Relaxed structures: F-43m ZnS(110) on R3c BiFeO3(11-20)

2 cells of ZnS(110) on 1 of BiFeO3(11-20), with [001] along [1-10-1]; the film is strained by +4.3% and +3.5% in the plane and −2.5% along its normal. The learned potential PET-MAD placed the film on the substrate, for up to three pairs of terminations. DFT then relaxed up to 6 Å on each side of the interface, with the rest of the substrate held and the rest of the film rigid, and the same atoms of each slab alone.

The interface (14 Bi, 14 Fe, 42 O, 20 S and 20 Zn atoms), relaxed in r2SCAN+rVV10:
110
Lattice="5.5861 0 0 0.056 7.88 0 0 0 50.4" pbc="T T F"
O 1.236 6.651 6.737
O 1.953 2.045 7.093
Bi 2.511 0.028 7.737
O 0.556 4.12 7.74
Bi 2.807 3.88 7.991
Fe 0.474 5.918 8.229
Fe 0.45 2.299 8.353
O 0.591 0.458 8.664
O 2.131 5.901 9.237
O 4.46 2.699 9.333
O 1.821 2.822 9.66
O 4.902 6.094 9.674
O 3.373 0.312 10.498
Fe 3.128 6.19 10.821
Bi 0.006 0.077 10.879
Fe 3.163 2.195 10.86
Bi 5.613 4.102 10.96
O 3.432 4.306 11.277
O 4.884 2.174 11.982
O 1.757 6.551 12.144
O 4.549 6.59 12.344
O 2.11 2.106 12.491
O 0.609 4.245 13.231
Bi 2.832 0.027 13.615
Fe 0.333 2.194 13.615
Bi 2.86 3.967 13.615
Fe 0.361 6.134 13.615
O 0.581 0.304 13.999
O 2.138 6.046 14.739
O 4.521 2.65 14.886
O 1.728 2.65 15.123
O 4.931 6.046 15.27
O 3.374 0.304 16.01
Bi 0.039 0.027 16.394
Fe 3.126 2.194 16.394
Bi 0.067 3.967 16.394
Fe 3.154 6.134 16.394
O 3.402 4.245 16.778
O 4.903 2.106 17.518
O 1.756 6.59 17.665
O 4.549 6.59 17.902
O 2.11 2.106 18.049
O 0.609 4.245 18.789
Bi 2.832 0.027 19.173
Fe 0.333 2.194 19.173
Bi 2.86 3.967 19.173
Fe 0.361 6.134 19.173
O 0.581 0.304 19.557
O 2.138 6.046 20.297
O 4.505 2.603 20.419
O 1.734 2.634 20.675
O 4.927 6.077 20.828
O 3.401 0.315 21.517
Bi 0.026 0.104 21.877
Bi 0.045 3.992 21.891
Fe 3.166 6.14 21.932
Fe 3.122 2.207 21.969
O 3.396 4.254 22.314
O 4.913 2.114 23.08
O 1.782 6.715 23.174
O 4.524 6.639 23.482
O 2.142 1.921 23.575
O 0.662 4.271 24.103
Fe 0.514 2.138 24.587
Fe 0.407 6.121 24.616
Bi 2.915 7.784 24.778
Bi 2.833 4.049 24.89
O 0.624 0.271 25.166
O 2.052 5.928 25.665
O 1.506 2.886 26.059
S 4.775 5.895 26.936
S 4.396 2.066 26.983
Zn 0.183 0.176 27.113
Zn 0.323 3.851 27.278
Zn 3.156 6.014 28.691
S 1.77 0.102 28.777
Zn 3.047 2.091 28.851
S 1.837 4.084 28.976
S 4.567 6.047 30.625
Zn 0.315 0.094 30.658
S 4.574 2.075 30.663
Zn 0.286 4.078 30.721
S 1.759 0.119 32.514
Zn 3.12 2.084 32.515
S 1.787 4.059 32.514
Zn 3.148 6.024 32.515
Zn 0.313 0.115 34.367
S 4.566 2.089 34.366
Zn 0.341 4.054 34.367
S 4.594 6.029 34.366
S 1.759 0.119 36.217
Zn 3.12 2.084 36.218
S 1.787 4.059 36.217
Zn 3.148 6.024 36.218
Zn 0.313 0.115 38.07
S 4.566 2.089 38.069
Zn 0.341 4.054 38.07
S 4.594 6.029 38.069
S 1.744 0.112 39.933
Zn 3.111 2.077 39.896
S 1.772 4.052 39.933
Zn 3.139 6.017 39.896
Zn 0.304 0.103 41.84
S 4.564 2.077 41.773
Zn 0.332 4.043 41.84
S 4.591 6.017 41.773
Zn 2.731 2.063 43.163
Zn 2.759 6.003 43.163
S 1.703 0.101 43.688
S 1.73 4.041 43.688

The strained slab of F-43m ZnS(110) alone (20 S and 20 Zn atoms), relaxed in r2SCAN+rVV10:
40
Lattice="5.5861 0 0 0.056 7.88 0 0 0 30.24" pbc="T T F"
S 4.044 0.261 6.723
S 4.072 4.201 6.723
Zn 5.075 2.225 7.246
Zn 5.103 6.165 7.246
Zn 2.651 0.257 8.573
S 1.322 2.231 8.639
Zn 2.679 4.197 8.573
S 1.35 6.171 8.639
S 4.09 0.258 10.482
Zn 5.458 2.223 10.516
S 4.117 4.199 10.482
Zn 5.486 6.163 10.516
Zn 2.663 0.251 12.344
S 1.33 2.225 12.344
Zn 2.691 4.191 12.344
S 1.358 6.165 12.344
S 4.109 0.255 14.195
Zn 5.47 2.221 14.196
S 4.137 4.195 14.195
Zn 5.498 6.161 14.196
Zn 2.663 0.251 16.048
S 1.33 2.225 16.047
Zn 2.691 4.191 16.048
S 1.358 6.165 16.047
S 4.109 0.255 17.898
Zn 5.47 2.221 17.899
S 4.137 4.195 17.898
Zn 5.498 6.161 17.899
Zn 2.653 0.243 19.725
Zn 2.681 4.183 19.725
S 1.314 2.218 19.762
S 1.342 6.158 19.762
S 4.106 0.244 21.603
S 4.134 4.184 21.603
Zn 5.46 2.209 21.669
Zn 5.488 6.149 21.669
Zn 2.273 0.23 22.992
Zn 2.301 4.17 22.992
S 1.273 2.208 23.517
S 1.301 6.148 23.517

The interface (14 Bi, 14 Fe, 42 O, 20 S and 20 Zn atoms), relaxed in r2SCAN+rVV10:
110
Lattice="5.5861 0 0 0.056 7.88 0 0 0 51.2" pbc="T T F"
O 4.912 6.392 6.892
O 4.063 2.025 7.062
O 0.681 3.94 7.536
Bi 3.659 0.005 7.776
Bi 2.898 3.822 8.008
Fe 0.043 2.312 8.204
Fe 0.363 5.732 8.208
O 0.051 0.487 8.547
O 2.006 5.811 9.139
O 1.801 2.571 9.423
O 4.423 2.894 9.539
O 4.821 5.988 9.752
O 3.378 0.286 10.434
Fe 3.067 2.179 10.832
Fe 3.048 6.154 10.766
Bi 5.575 0.065 10.874
Bi 5.564 4.093 11.008
O 3.353 4.306 11.334
O 4.871 2.115 12.016
O 1.758 6.572 12.133
O 4.549 6.59 12.36
O 2.11 2.106 12.506
O 0.609 4.245 13.247
Bi 2.832 0.027 13.631
Fe 0.333 2.194 13.631
Bi 2.86 3.967 13.631
Fe 0.361 6.134 13.631
O 0.581 0.304 14.015
O 2.138 6.046 14.755
O 4.521 2.65 14.902
O 1.728 2.65 15.139
O 4.931 6.046 15.285
O 3.374 0.304 16.026
Bi 0.039 0.027 16.41
Fe 3.126 2.194 16.41
Bi 0.067 3.967 16.41
Fe 3.154 6.134 16.41
O 3.402 4.245 16.794
O 4.903 2.106 17.534
O 1.756 6.59 17.681
O 4.549 6.59 17.918
O 2.11 2.106 18.064
O 0.609 4.245 18.805
Bi 2.832 0.027 19.189
Fe 0.333 2.194 19.189
Bi 2.86 3.967 19.189
Fe 0.361 6.134 19.189
O 0.581 0.304 19.573
O 2.138 6.046 20.313
O 4.522 2.634 20.434
O 1.746 2.623 20.708
O 4.885 6.033 20.773
O 3.393 0.312 21.574
Bi 0 0.089 21.858
Bi 0.064 4.032 21.906
Fe 3.111 2.245 22.015
Fe 3.155 6.111 22.002
O 3.468 4.22 22.314
O 4.946 2.018 22.97
O 4.649 6.619 23.308
O 1.987 6.395 23.534
O 2.184 2.058 23.742
O 0.229 4.194 24.27
Fe 0.394 2.129 24.569
Fe 0.358 6.239 24.611
Bi 2.902 0.194 24.79
Bi 3.637 4.176 24.999
O 0.73 0.26 25.057
O 4.577 2.4 25.836
O 4.645 5.896 25.943
S 2.807 0.215 27.642
Zn 4.068 2.188 27.735
S 2.744 4.151 27.682
Zn 4.088 6.106 27.798
Zn 1.325 0.211 29.434
S 0.016 2.173 29.455
Zn 1.313 4.14 29.489
S 0.058 6.13 29.484
S 2.785 0.21 31.293
Zn 4.141 2.168 31.304
S 2.82 4.147 31.305
Zn 4.165 6.119 31.313
Zn 1.345 0.204 33.151
S 5.598 2.178 33.151
Zn 1.373 4.144 33.151
S 5.626 6.118 33.151
S 2.791 0.208 35.002
Zn 4.152 2.174 35.003
S 2.819 4.148 35.002
Zn 4.18 6.114 35.003
Zn 1.345 0.204 36.854
S 5.598 2.178 36.854
Zn 1.373 4.144 36.854
S 5.626 6.118 36.854
S 2.791 0.208 38.705
Zn 4.152 2.174 38.706
S 2.819 4.148 38.705
Zn 4.18 6.114 38.706
Zn 1.335 0.196 40.532
Zn 1.363 4.136 40.532
S 5.582 2.171 40.569
S 5.61 6.111 40.569
S 2.788 0.197 42.41
S 2.816 4.137 42.41
Zn 4.142 2.162 42.476
Zn 4.17 6.102 42.476
Zn 0.956 0.183 43.799
Zn 0.984 4.123 43.799
S 5.541 2.16 44.324
S 5.569 6.1 44.324
